Relaxed structures from a DFT study of an adlayer of atomic Al on Ir(100)

They can include metastable forms and reference structures, such as a clean host or a free molecule. Learned potentials proposed many of the starting structures, and made any amorphous part.

A slab (AlIr80), relaxed in rev-vdW-DF2 with the first 48 atoms held:
81
Lattice="10.9144 0 0 0 10.9144 0 0 0 22.5" pbc="T T F"
Ir 0 0 6
Ir 2.729 0 6
Ir 5.457 0 6
Ir 8.186 0 6
Ir 0 2.729 6
Ir 2.729 2.729 6
Ir 5.457 2.729 6
Ir 8.186 2.729 6
Ir 0 5.457 6
Ir 2.729 5.457 6
Ir 5.457 5.457 6
Ir 8.186 5.457 6
Ir 0 8.186 6
Ir 2.729 8.186 6
Ir 5.457 8.186 6
Ir 8.186 8.186 6
Ir 1.364 1.364 7.929
Ir 4.093 1.364 7.929
Ir 6.822 1.364 7.929
Ir 9.55 1.364 7.929
Ir 1.364 4.093 7.929
Ir 4.093 4.093 7.929
Ir 6.822 4.093 7.929
Ir 9.55 4.093 7.929
Ir 1.364 6.822 7.929
Ir 4.093 6.822 7.929
Ir 6.822 6.822 7.929
Ir 9.55 6.822 7.929
Ir 1.364 9.55 7.929
Ir 4.093 9.55 7.929
Ir 6.822 9.55 7.929
Ir 9.55 9.55 7.929
Ir 0 0 9.859
Ir 2.729 0 9.859
Ir 5.457 0 9.859
Ir 8.186 0 9.859
Ir 0 2.729 9.859
Ir 2.729 2.729 9.859
Ir 5.457 2.729 9.859
Ir 8.186 2.729 9.859
Ir 0 5.457 9.859
Ir 2.729 5.457 9.859
Ir 5.457 5.457 9.859
Ir 8.186 5.457 9.859
Ir 0 8.186 9.859
Ir 2.729 8.186 9.859
Ir 5.457 8.186 9.859
Ir 8.186 8.186 9.859
Ir 1.361 1.364 11.829
Ir 4.093 1.365 11.819
Ir 6.825 1.364 11.828
Ir 9.551 1.365 11.836
Ir 1.372 4.101 11.808
Ir 4.093 4.093 11.819
Ir 6.814 4.101 11.808
Ir 9.55 4.09 11.83
Ir 1.364 6.822 11.819
Ir 4.093 6.822 11.817
Ir 6.822 6.822 11.819
Ir 9.55 6.823 11.819
Ir 1.372 9.543 11.807
Ir 6.813 9.542 11.807
Ir 4.093 9.551 11.819
Ir 9.55 9.555 11.829
Ir 2.737 2.732 13.641
Ir 5.45 2.732 13.641
Ir 0.004 5.466 13.641
Ir 2.729 5.458 13.639
Ir 5.456 5.458 13.639
Ir 8.182 5.466 13.641
Ir 0.004 8.178 13.64
Ir 2.729 8.185 13.639
Ir 5.456 8.185 13.639
Ir 8.181 8.178 13.64
Ir 2.737 10.91 13.641
Ir 5.45 10.91 13.641
Ir 0.025 2.753 13.678
Ir 8.161 2.753 13.678
Ir 0.025 10.889 13.678
Ir 8.162 10.89 13.678
Al 9.549 1.363 15.238

A slab (Ir80), relaxed in rev-vdW-DF2 with the first 48 atoms held:
80
Lattice="10.9144 0 0 0 10.9144 0 0 0 20" pbc="T T F"
Ir 0 0 6
Ir 2.729 0 6
Ir 5.457 0 6
Ir 8.186 0 6
Ir 0 2.729 6
Ir 2.729 2.729 6
Ir 5.457 2.729 6
Ir 8.186 2.729 6
Ir 0 5.457 6
Ir 2.729 5.457 6
Ir 5.457 5.457 6
Ir 8.186 5.457 6
Ir 0 8.186 6
Ir 2.729 8.186 6
Ir 5.457 8.186 6
Ir 8.186 8.186 6
Ir 1.364 1.364 7.929
Ir 4.093 1.364 7.929
Ir 6.822 1.364 7.929
Ir 9.55 1.364 7.929
Ir 1.364 4.093 7.929
Ir 4.093 4.093 7.929
Ir 6.822 4.093 7.929
Ir 9.55 4.093 7.929
Ir 1.364 6.822 7.929
Ir 4.093 6.822 7.929
Ir 6.822 6.822 7.929
Ir 9.55 6.822 7.929
Ir 1.364 9.55 7.929
Ir 4.093 9.55 7.929
Ir 6.822 9.55 7.929
Ir 9.55 9.55 7.929
Ir 0 0 9.859
Ir 2.729 0 9.859
Ir 5.457 0 9.859
Ir 8.186 0 9.859
Ir 0 2.729 9.859
Ir 2.729 2.729 9.859
Ir 5.457 2.729 9.859
Ir 8.186 2.729 9.859
Ir 0 5.457 9.859
Ir 2.729 5.457 9.859
Ir 5.457 5.457 9.859
Ir 8.186 5.457 9.859
Ir 0 8.186 9.859
Ir 2.729 8.186 9.859
Ir 5.457 8.186 9.859
Ir 8.186 8.186 9.859
Ir 1.364 1.365 11.82
Ir 4.093 1.365 11.82
Ir 6.822 1.365 11.82
Ir 9.55 1.364 11.821
Ir 1.364 4.093 11.821
Ir 4.093 4.094 11.821
Ir 6.822 4.093 11.82
Ir 9.55 4.093 11.821
Ir 1.364 6.822 11.82
Ir 4.093 6.822 11.821
Ir 6.821 6.822 11.82
Ir 9.55 6.821 11.821
Ir 1.364 9.55 11.82
Ir 6.822 9.55 11.82
Ir 9.55 9.55 11.821
Ir 4.093 9.55 11.82
Ir 0 0 13.64
Ir 2.729 0 13.639
Ir 5.457 0 13.64
Ir 8.186 -0.001 13.64
Ir 0.001 2.729 13.64
Ir 2.729 2.729 13.64
Ir 5.458 2.729 13.639
Ir 8.186 2.728 13.641
Ir -0.001 5.457 13.641
Ir 2.728 5.458 13.64
Ir 5.457 5.458 13.641
Ir 8.185 5.457 13.641
Ir 0 8.186 13.64
Ir 2.729 8.186 13.641
Ir 5.457 8.186 13.641
Ir 8.186 8.185 13.641

A slab (Al4Ir80), relaxed in rev-vdW-DF2 with the first 48 atoms held:
84
Lattice="10.9144 0 0 0 10.9144 0 0 0 22.5" pbc="T T F"
Ir 0 0 6
Ir 2.729 0 6
Ir 5.457 0 6
Ir 8.186 0 6
Ir 0 2.729 6
Ir 2.729 2.729 6
Ir 5.457 2.729 6
Ir 8.186 2.729 6
Ir 0 5.457 6
Ir 2.729 5.457 6
Ir 5.457 5.457 6
Ir 8.186 5.457 6
Ir 0 8.186 6
Ir 2.729 8.186 6
Ir 5.457 8.186 6
Ir 8.186 8.186 6
Ir 1.364 1.364 7.929
Ir 4.093 1.364 7.929
Ir 6.822 1.364 7.929
Ir 9.55 1.364 7.929
Ir 1.364 4.093 7.929
Ir 4.093 4.093 7.929
Ir 6.822 4.093 7.929
Ir 9.55 4.093 7.929
Ir 1.364 6.822 7.929
Ir 4.093 6.822 7.929
Ir 6.822 6.822 7.929
Ir 9.55 6.822 7.929
Ir 1.364 9.55 7.929
Ir 4.093 9.55 7.929
Ir 6.822 9.55 7.929
Ir 9.55 9.55 7.929
Ir 0 0 9.859
Ir 2.729 0 9.859
Ir 5.457 0 9.859
Ir 8.186 0 9.859
Ir 0 2.729 9.859
Ir 2.729 2.729 9.859
Ir 5.457 2.729 9.859
Ir 8.186 2.729 9.859
Ir 0 5.457 9.859
Ir 2.729 5.457 9.859
Ir 5.457 5.457 9.859
Ir 8.186 5.457 9.859
Ir 0 8.186 9.859
Ir 2.729 8.186 9.859
Ir 5.457 8.186 9.859
Ir 8.186 8.186 9.859
Ir 1.375 1.353 11.825
Ir 4.099 1.371 11.804
Ir 6.812 1.353 11.801
Ir 9.55 1.377 11.825
Ir 1.365 4.08 11.825
Ir 4.102 4.104 11.801
Ir 6.815 4.087 11.804
Ir 9.539 4.104 11.825
Ir 1.365 6.834 11.825
Ir 4.102 6.81 11.801
Ir 6.815 6.828 11.804
Ir 9.539 6.81 11.825
Ir 4.099 9.544 11.804
Ir 9.55 9.537 11.825
Ir 1.375 9.562 11.825
Ir 6.812 9.561 11.801
Ir 5.472 0 13.633
Ir 8.175 0 13.633
Ir 5.457 2.729 13.63
Ir 2.739 5.457 13.633
Ir 5.442 5.457 13.633
Ir 5.457 8.186 13.63
Ir 2.796 0 13.722
Ir 10.873 0 13.722
Ir 0 2.728 13.725
Ir 8.145 2.702 13.669
Ir 2.768 2.755 13.669
Ir 0.041 5.457 13.722
Ir 8.117 5.457 13.723
Ir 0 8.186 13.726
Ir 2.768 8.16 13.669
Ir 8.145 8.212 13.669
Al 1.412 1.419 15.272
Al 9.503 4.038 15.272
Al 9.503 6.876 15.272
Al 1.413 9.495 15.272

A slab (Al4Ir80), relaxed in rev-vdW-DF2 with the first 48 atoms held:
84
Lattice="10.9144 0 0 0 10.9144 0 0 0 22.5" pbc="T T F"
Ir 0 0 6
Ir 2.729 0 6
Ir 5.457 0 6
Ir 8.186 0 6
Ir 0 2.729 6
Ir 2.729 2.729 6
Ir 5.457 2.729 6
Ir 8.186 2.729 6
Ir 0 5.457 6
Ir 2.729 5.457 6
Ir 5.457 5.457 6
Ir 8.186 5.457 6
Ir 0 8.186 6
Ir 2.729 8.186 6
Ir 5.457 8.186 6
Ir 8.186 8.186 6
Ir 1.364 1.364 7.929
Ir 4.093 1.364 7.929
Ir 6.822 1.364 7.929
Ir 9.55 1.364 7.929
Ir 1.364 4.093 7.929
Ir 4.093 4.093 7.929
Ir 6.822 4.093 7.929
Ir 9.55 4.093 7.929
Ir 1.364 6.822 7.929
Ir 4.093 6.822 7.929
Ir 6.822 6.822 7.929
Ir 9.55 6.822 7.929
Ir 1.364 9.55 7.929
Ir 4.093 9.55 7.929
Ir 6.822 9.55 7.929
Ir 9.55 9.55 7.929
Ir 0 0 9.859
Ir 2.729 0 9.859
Ir 5.457 0 9.859
Ir 8.186 0 9.859
Ir 0 2.729 9.859
Ir 2.729 2.729 9.859
Ir 5.457 2.729 9.859
Ir 8.186 2.729 9.859
Ir 0 5.457 9.859
Ir 2.729 5.457 9.859
Ir 5.457 5.457 9.859
Ir 8.186 5.457 9.859
Ir 0 8.186 9.859
Ir 2.729 8.186 9.859
Ir 5.457 8.186 9.859
Ir 8.186 8.186 9.859
Ir 1.355 1.355 11.82
Ir 4.093 1.375 11.847
Ir 6.832 1.355 11.82
Ir 9.551 1.362 11.823
Ir 1.361 4.082 11.82
Ir 4.093 4.112 11.818
Ir 6.825 4.082 11.82
Ir 9.55 4.107 11.797
Ir 1.361 6.829 11.809
Ir 4.093 6.822 11.835
Ir 6.825 6.828 11.809
Ir 9.55 6.819 11.812
Ir 4.093 9.532 11.807
Ir 9.55 9.533 11.788
Ir 1.354 9.561 11.807
Ir 6.832 9.562 11.807
Ir 8.199 5.462 13.634
Ir 10.901 5.462 13.632
Ir 8.197 8.178 13.631
Ir 10.903 8.178 13.633
Ir 2.713 2.73 13.727
Ir 5.473 2.73 13.727
Ir 8.21 2.748 13.669
Ir 10.89 2.748 13.67
Ir 2.674 5.473 13.723
Ir 5.512 5.473 13.724
Ir 2.698 8.211 13.671
Ir 5.488 8.211 13.671
Ir 2.741 10.892 13.669
Ir 5.446 10.892 13.669
Ir 8.209 10.879 13.669
Ir 10.893 10.879 13.669
Al 1.323 1.329 15.248
Al 6.864 1.331 15.247
Al 4.095 4.078 15.279
Al 4.093 6.916 15.264

A slab (Al4Ir80), relaxed in rev-vdW-DF2 with the first 48 atoms held:
84
Lattice="10.9144 0 0 0 10.9144 0 0 0 22.5" pbc="T T F"
Ir 0 0 6
Ir 2.729 0 6
Ir 5.457 0 6
Ir 8.186 0 6
Ir 0 2.729 6
Ir 2.729 2.729 6
Ir 5.457 2.729 6
Ir 8.186 2.729 6
Ir 0 5.457 6
Ir 2.729 5.457 6
Ir 5.457 5.457 6
Ir 8.186 5.457 6
Ir 0 8.186 6
Ir 2.729 8.186 6
Ir 5.457 8.186 6
Ir 8.186 8.186 6
Ir 1.364 1.364 7.929
Ir 4.093 1.364 7.929
Ir 6.822 1.364 7.929
Ir 9.55 1.364 7.929
Ir 1.364 4.093 7.929
Ir 4.093 4.093 7.929
Ir 6.822 4.093 7.929
Ir 9.55 4.093 7.929
Ir 1.364 6.822 7.929
Ir 4.093 6.822 7.929
Ir 6.822 6.822 7.929
Ir 9.55 6.822 7.929
Ir 1.364 9.55 7.929
Ir 4.093 9.55 7.929
Ir 6.822 9.55 7.929
Ir 9.55 9.55 7.929
Ir 0 0 9.859
Ir 2.729 0 9.859
Ir 5.457 0 9.859
Ir 8.186 0 9.859
Ir 0 2.729 9.859
Ir 2.729 2.729 9.859
Ir 5.457 2.729 9.859
Ir 8.186 2.729 9.859
Ir 0 5.457 9.859
Ir 2.729 5.457 9.859
Ir 5.457 5.457 9.859
Ir 8.186 5.457 9.859
Ir 0 8.186 9.859
Ir 2.729 8.186 9.859
Ir 5.457 8.186 9.859
Ir 8.186 8.186 9.859
Ir 1.369 1.351 11.819
Ir 4.102 1.375 11.798
Ir 6.814 1.357 11.806
Ir 9.543 1.376 11.831
Ir 1.372 4.093 11.805
Ir 4.092 4.093 11.814
Ir 6.809 4.093 11.797
Ir 9.547 4.093 11.845
Ir 1.369 6.834 11.819
Ir 4.102 6.811 11.798
Ir 6.814 6.829 11.806
Ir 9.543 6.81 11.831
Ir 1.382 9.55 11.806
Ir 4.093 9.55 11.813
Ir 6.803 9.55 11.792
Ir 9.56 9.55 11.848
Ir 5.456 -0.001 13.633
Ir 2.741 2.733 13.633
Ir 5.441 2.727 13.632
Ir 2.741 5.453 13.633
Ir 5.441 5.459 13.632
Ir 5.456 8.187 13.632
Ir 0.015 0.003 13.725
Ir 2.77 0.026 13.668
Ir 0.055 2.728 13.725
Ir 8.119 2.724 13.723
Ir 0.055 5.457 13.724
Ir 8.119 5.462 13.723
Ir 0.015 8.183 13.725
Ir 2.77 8.16 13.668
Ir 8.147 8.205 13.668
Ir 8.147 10.895 13.668
Al 9.512 1.295 15.274
Al 9.544 4.093 15.284
Al 9.512 6.891 15.274
Al 1.445 9.55 15.256

A slab (Al4Ir80), relaxed in rev-vdW-DF2 with the first 48 atoms held:
84
Lattice="10.9144 0 0 0 10.9144 0 0 0 22.5" pbc="T T F"
Ir 0 0 6
Ir 2.729 0 6
Ir 5.457 0 6
Ir 8.186 0 6
Ir 0 2.729 6
Ir 2.729 2.729 6
Ir 5.457 2.729 6
Ir 8.186 2.729 6
Ir 0 5.457 6
Ir 2.729 5.457 6
Ir 5.457 5.457 6
Ir 8.186 5.457 6
Ir 0 8.186 6
Ir 2.729 8.186 6
Ir 5.457 8.186 6
Ir 8.186 8.186 6
Ir 1.364 1.364 7.929
Ir 4.093 1.364 7.929
Ir 6.822 1.364 7.929
Ir 9.55 1.364 7.929
Ir 1.364 4.093 7.929
Ir 4.093 4.093 7.929
Ir 6.822 4.093 7.929
Ir 9.55 4.093 7.929
Ir 1.364 6.822 7.929
Ir 4.093 6.822 7.929
Ir 6.822 6.822 7.929
Ir 9.55 6.822 7.929
Ir 1.364 9.55 7.929
Ir 4.093 9.55 7.929
Ir 6.822 9.55 7.929
Ir 9.55 9.55 7.929
Ir 0 0 9.859
Ir 2.729 0 9.859
Ir 5.457 0 9.859
Ir 8.186 0 9.859
Ir 0 2.729 9.859
Ir 2.729 2.729 9.859
Ir 5.457 2.729 9.859
Ir 8.186 2.729 9.859
Ir 0 5.457 9.859
Ir 2.729 5.457 9.859
Ir 5.457 5.457 9.859
Ir 8.186 5.457 9.859
Ir 0 8.186 9.859
Ir 2.729 8.186 9.859
Ir 5.457 8.186 9.859
Ir 8.186 8.186 9.859
Ir 1.372 1.354 11.831
Ir 4.1 1.368 11.815
Ir 6.815 1.357 11.822
Ir 9.542 1.382 11.835
Ir 1.359 4.088 11.832
Ir 4.096 4.108 11.794
Ir 6.827 4.088 11.83
Ir 9.548 4.11 11.808
Ir 1.374 6.835 11.811
Ir 4.103 6.81 11.8
Ir 6.813 6.83 11.798
Ir 9.54 6.812 11.804
Ir 4.088 9.533 11.798
Ir 9.555 9.537 11.805
Ir 1.366 9.551 11.837
Ir 6.821 9.553 11.82
Ir 2.74 5.457 13.633
Ir 5.45 5.464 13.634
Ir 5.464 8.172 13.632
Ir 8.176 8.183 13.633
Ir 0.001 2.742 13.727
Ir 8.177 2.737 13.731
Ir 2.76 2.756 13.671
Ir 5.433 2.75 13.671
Ir 0.024 5.488 13.667
Ir 8.159 5.498 13.671
Ir 2.761 8.151 13.673
Ir 10.883 8.163 13.671
Ir 2.776 10.906 13.721
Ir 5.441 10.883 13.667
Ir 8.195 10.885 13.67
Ir 10.875 10.908 13.722
Al 6.787 1.335 15.245
Al 1.403 1.417 15.27
Al 9.544 4.168 15.257
Al 1.369 9.456 15.261

A slab (Al6Ir80), relaxed in rev-vdW-DF2 with the first 48 atoms held:
86
Lattice="10.9144 0 0 0 10.9144 0 0 0 22.5" pbc="T T F"
Ir 0 0 6
Ir 2.729 0 6
Ir 5.457 0 6
Ir 8.186 0 6
Ir 0 2.729 6
Ir 2.729 2.729 6
Ir 5.457 2.729 6
Ir 8.186 2.729 6
Ir 0 5.457 6
Ir 2.729 5.457 6
Ir 5.457 5.457 6
Ir 8.186 5.457 6
Ir 0 8.186 6
Ir 2.729 8.186 6
Ir 5.457 8.186 6
Ir 8.186 8.186 6
Ir 1.364 1.364 7.929
Ir 4.093 1.364 7.929
Ir 6.822 1.364 7.929
Ir 9.55 1.364 7.929
Ir 1.364 4.093 7.929
Ir 4.093 4.093 7.929
Ir 6.822 4.093 7.929
Ir 9.55 4.093 7.929
Ir 1.364 6.822 7.929
Ir 4.093 6.822 7.929
Ir 6.822 6.822 7.929
Ir 9.55 6.822 7.929
Ir 1.364 9.55 7.929
Ir 4.093 9.55 7.929
Ir 6.822 9.55 7.929
Ir 9.55 9.55 7.929
Ir 0 0 9.859
Ir 2.729 0 9.859
Ir 5.457 0 9.859
Ir 8.186 0 9.859
Ir 0 2.729 9.859
Ir 2.729 2.729 9.859
Ir 5.457 2.729 9.859
Ir 8.186 2.729 9.859
Ir 0 5.457 9.859
Ir 2.729 5.457 9.859
Ir 5.457 5.457 9.859
Ir 8.186 5.457 9.859
Ir 0 8.186 9.859
Ir 2.729 8.186 9.859
Ir 5.457 8.186 9.859
Ir 8.186 8.186 9.859
Ir 1.361 1.348 11.811
Ir 6.823 1.348 11.806
Ir 4.1 1.377 11.828
Ir 9.54 1.381 11.824
Ir 1.357 4.08 11.828
Ir 4.096 4.109 11.811
Ir 6.832 4.077 11.824
Ir 9.548 4.109 11.805
Ir 1.37 6.845 11.81
Ir 4.101 6.814 11.816
Ir 6.819 6.835 11.792
Ir 9.541 6.812 11.803
Ir 4.087 9.527 11.81
Ir 9.552 9.536 11.792
Ir 1.356 9.558 11.816
Ir 6.831 9.56 11.803
Ir 8.186 8.186 13.627
Ir 2.729 2.728 13.717
Ir 5.463 2.724 13.718
Ir 8.186 2.729 13.723
Ir 10.909 2.733 13.718
Ir 0.017 5.486 13.66
Ir 2.694 5.461 13.705
Ir 5.502 5.462 13.703
Ir 8.172 5.493 13.662
Ir 2.729 8.186 13.723
Ir 5.495 8.199 13.665
Ir 10.877 8.172 13.665
Ir 2.763 10.91 13.705
Ir 5.44 10.885 13.66
Ir 8.2 10.879 13.662
Ir 10.869 10.91 13.703
Al 6.825 1.301 15.253
Al 1.359 1.386 15.291
Al 4.098 4.071 15.291
Al 9.547 4.157 15.254
Al 4.133 6.878 15.283
Al 1.324 9.493 15.283

A slab (Al6Ir80), relaxed in rev-vdW-DF2 with the first 48 atoms held:
86
Lattice="10.9144 0 0 0 10.9144 0 0 0 22.5" pbc="T T F"
Ir 0 0 6
Ir 2.729 0 6
Ir 5.457 0 6
Ir 8.186 0 6
Ir 0 2.729 6
Ir 2.729 2.729 6
Ir 5.457 2.729 6
Ir 8.186 2.729 6
Ir 0 5.457 6
Ir 2.729 5.457 6
Ir 5.457 5.457 6
Ir 8.186 5.457 6
Ir 0 8.186 6
Ir 2.729 8.186 6
Ir 5.457 8.186 6
Ir 8.186 8.186 6
Ir 1.364 1.364 7.929
Ir 4.093 1.364 7.929
Ir 6.822 1.364 7.929
Ir 9.55 1.364 7.929
Ir 1.364 4.093 7.929
Ir 4.093 4.093 7.929
Ir 6.822 4.093 7.929
Ir 9.55 4.093 7.929
Ir 1.364 6.822 7.929
Ir 4.093 6.822 7.929
Ir 6.822 6.822 7.929
Ir 9.55 6.822 7.929
Ir 1.364 9.55 7.929
Ir 4.093 9.55 7.929
Ir 6.822 9.55 7.929
Ir 9.55 9.55 7.929
Ir 0 0 9.859
Ir 2.729 0 9.859
Ir 5.457 0 9.859
Ir 8.186 0 9.859
Ir 0 2.729 9.859
Ir 2.729 2.729 9.859
Ir 5.457 2.729 9.859
Ir 8.186 2.729 9.859
Ir 0 5.457 9.859
Ir 2.729 5.457 9.859
Ir 5.457 5.457 9.859
Ir 8.186 5.457 9.859
Ir 0 8.186 9.859
Ir 2.729 8.186 9.859
Ir 5.457 8.186 9.859
Ir 8.186 8.186 9.859
Ir 1.369 1.373 11.795
Ir 4.093 1.354 11.832
Ir 6.817 1.373 11.795
Ir 1.35 4.081 11.811
Ir 4.093 4.11 11.802
Ir 6.836 4.081 11.811
Ir 9.55 4.109 11.803
Ir 1.376 6.815 11.787
Ir 4.093 6.82 11.827
Ir 6.81 6.815 11.786
Ir 9.55 6.824 11.818
Ir 4.093 9.53 11.813
Ir 9.55 9.539 11.811
Ir 1.358 9.562 11.823
Ir 6.828 9.563 11.822
Ir 9.551 1.368 11.851
Ir 0.008 2.747 13.717
Ir 2.752 2.75 13.662
Ir 8.178 2.747 13.718
Ir 5.434 2.75 13.661
Ir 2.705 5.432 13.664
Ir 5.481 5.433 13.665
Ir 0.021 5.485 13.662
Ir 8.165 5.486 13.661
Ir 0.016 8.162 13.661
Ir 2.685 8.169 13.71
Ir 5.5 8.17 13.71
Ir 8.169 8.163 13.661
Ir 0.004 10.911 13.719
Ir 2.726 10.911 13.714
Ir 5.46 10.912 13.714
Ir 8.183 10.911 13.719
Al 1.393 1.397 15.269
Al 6.793 1.397 15.269
Al 9.549 4.161 15.254
Al 4.093 6.731 15.267
Al 9.55 9.494 15.254
Al 4.094 9.565 15.281

A slab (Al6Ir80), relaxed in rev-vdW-DF2 with the first 48 atoms held:
86
Lattice="10.9144 0 0 0 10.9144 0 0 0 22.5" pbc="T T F"
Ir 0 0 6
Ir 2.729 0 6
Ir 5.457 0 6
Ir 8.186 0 6
Ir 0 2.729 6
Ir 2.729 2.729 6
Ir 5.457 2.729 6
Ir 8.186 2.729 6
Ir 0 5.457 6
Ir 2.729 5.457 6
Ir 5.457 5.457 6
Ir 8.186 5.457 6
Ir 0 8.186 6
Ir 2.729 8.186 6
Ir 5.457 8.186 6
Ir 8.186 8.186 6
Ir 1.364 1.364 7.929
Ir 4.093 1.364 7.929
Ir 6.822 1.364 7.929
Ir 9.55 1.364 7.929
Ir 1.364 4.093 7.929
Ir 4.093 4.093 7.929
Ir 6.822 4.093 7.929
Ir 9.55 4.093 7.929
Ir 1.364 6.822 7.929
Ir 4.093 6.822 7.929
Ir 6.822 6.822 7.929
Ir 9.55 6.822 7.929
Ir 1.364 9.55 7.929
Ir 4.093 9.55 7.929
Ir 6.822 9.55 7.929
Ir 9.55 9.55 7.929
Ir 0 0 9.859
Ir 2.729 0 9.859
Ir 5.457 0 9.859
Ir 8.186 0 9.859
Ir 0 2.729 9.859
Ir 2.729 2.729 9.859
Ir 5.457 2.729 9.859
Ir 8.186 2.729 9.859
Ir 0 5.457 9.859
Ir 2.729 5.457 9.859
Ir 5.457 5.457 9.859
Ir 8.186 5.457 9.859
Ir 0 8.186 9.859
Ir 2.729 8.186 9.859
Ir 5.457 8.186 9.859
Ir 8.186 8.186 9.859
Ir 1.359 1.363 11.809
Ir 4.099 1.383 11.83
Ir 6.822 1.361 11.806
Ir 9.54 1.362 11.82
Ir 1.361 4.084 11.816
Ir 4.096 4.114 11.804
Ir 6.826 4.08 11.809
Ir 9.551 4.108 11.794
Ir 1.368 6.825 11.806
Ir 4.104 6.812 11.813
Ir 6.819 6.815 11.788
Ir 9.547 6.813 11.805
Ir 4.088 9.534 11.816
Ir 9.55 9.534 11.803
Ir 1.35 9.56 11.825
Ir 6.837 9.563 11.816
Ir 8.197 5.452 13.626
Ir 10.908 5.452 13.629
Ir 2.757 0.011 13.712
Ir 10.89 0.018 13.749
Ir 2.723 2.743 13.712
Ir 5.466 2.736 13.714
Ir 8.203 2.754 13.663
Ir 10.887 2.753 13.665
Ir 2.685 5.467 13.707
Ir 5.517 5.468 13.708
Ir 8.163 8.141 13.658
Ir 10.905 8.137 13.716
Ir 2.737 8.184 13.711
Ir 5.486 8.203 13.659
Ir 5.44 10.895 13.664
Ir 8.182 10.906 13.719
Al 6.825 1.369 15.258
Al 1.354 1.452 15.294
Al 4.096 4.081 15.284
Al 4.136 6.876 15.28
Al 1.415 9.496 15.312
Al 9.46 9.47 15.289

A slab (Al6Ir80), relaxed in rev-vdW-DF2 with the first 48 atoms held:
86
Lattice="10.9144 0 0 0 10.9144 0 0 0 22.5" pbc="T T F"
Ir 0 0 6
Ir 2.729 0 6
Ir 5.457 0 6
Ir 8.186 0 6
Ir 0 2.729 6
Ir 2.729 2.729 6
Ir 5.457 2.729 6
Ir 8.186 2.729 6
Ir 0 5.457 6
Ir 2.729 5.457 6
Ir 5.457 5.457 6
Ir 8.186 5.457 6
Ir 0 8.186 6
Ir 2.729 8.186 6
Ir 5.457 8.186 6
Ir 8.186 8.186 6
Ir 1.364 1.364 7.929
Ir 4.093 1.364 7.929
Ir 6.822 1.364 7.929
Ir 9.55 1.364 7.929
Ir 1.364 4.093 7.929
Ir 4.093 4.093 7.929
Ir 6.822 4.093 7.929
Ir 9.55 4.093 7.929
Ir 1.364 6.822 7.929
Ir 4.093 6.822 7.929
Ir 6.822 6.822 7.929
Ir 9.55 6.822 7.929
Ir 1.364 9.55 7.929
Ir 4.093 9.55 7.929
Ir 6.822 9.55 7.929
Ir 9.55 9.55 7.929
Ir 0 0 9.859
Ir 2.729 0 9.859
Ir 5.457 0 9.859
Ir 8.186 0 9.859
Ir 0 2.729 9.859
Ir 2.729 2.729 9.859
Ir 5.457 2.729 9.859
Ir 8.186 2.729 9.859
Ir 0 5.457 9.859
Ir 2.729 5.457 9.859
Ir 5.457 5.457 9.859
Ir 8.186 5.457 9.859
Ir 0 8.186 9.859
Ir 2.729 8.186 9.859
Ir 5.457 8.186 9.859
Ir 8.186 8.186 9.859
Ir 1.364 1.347 11.804
Ir 6.821 1.347 11.804
Ir 4.093 1.372 11.836
Ir 9.55 1.371 11.836
Ir 1.364 4.072 11.815
Ir 4.093 4.108 11.814
Ir 6.822 4.073 11.815
Ir 9.55 4.108 11.815
Ir 1.365 6.837 11.804
Ir 4.093 6.822 11.829
Ir 6.821 6.838 11.803
Ir 9.55 6.821 11.83
Ir 4.093 9.532 11.799
Ir 9.55 9.531 11.799
Ir 1.364 9.568 11.791
Ir 6.821 9.569 11.791
Ir 0.006 2.723 13.719
Ir 2.723 2.724 13.719
Ir 5.463 2.723 13.719
Ir 8.18 2.723 13.719
Ir 0.035 5.466 13.706
Ir 2.693 5.466 13.706
Ir 5.492 5.467 13.706
Ir 8.149 5.467 13.707
Ir 0.021 8.209 13.665
Ir 2.707 8.21 13.665
Ir 5.479 8.209 13.665
Ir 8.164 8.21 13.665
Ir 2.745 10.886 13.662
Ir 5.44 10.886 13.662
Ir 8.202 10.886 13.662
Ir 10.897 10.886 13.662
Al 1.365 1.299 15.258
Al 6.821 1.299 15.258
Al 4.094 4.069 15.285
Al 9.549 4.072 15.284
Al 4.092 6.909 15.266
Al 9.55 6.911 15.266
